Relaxed structures: GaP/GaAs on GaAs0.0625P0.9375(001)

Each layer is strained to the substrate's lattice, and an alloy is one quasirandom cell.

A superlattice of the two layers (As6Ga12P6), relaxed in r2SCAN:
24
Lattice="3.853 0 0 0 3.853 0 0 0 33.734" pbc="T T T"
Ga 0 0 0.701
P 1.927 0 2.055
Ga 1.927 1.926 3.412
P 0 1.927 4.767
Ga 0 0 6.123
P 1.927 0 7.479
Ga 1.927 1.927 8.835
P 0 1.927 10.191
Ga 0 0 11.546
P 1.927 0 12.902
Ga 1.927 1.927 14.258
P 0 1.927 15.615
Ga 0 0 16.97
As 1.926 0 18.427
Ga 1.927 1.927 19.881
As 0 1.927 21.337
Ga 0 0 22.792
As 1.927 0 24.248
Ga 1.927 1.927 25.704
As 0 1.927 27.16
Ga 0 0 28.615
As 1.927 0 30.07
Ga 1.927 1.927 31.525
As 0 1.927 32.978
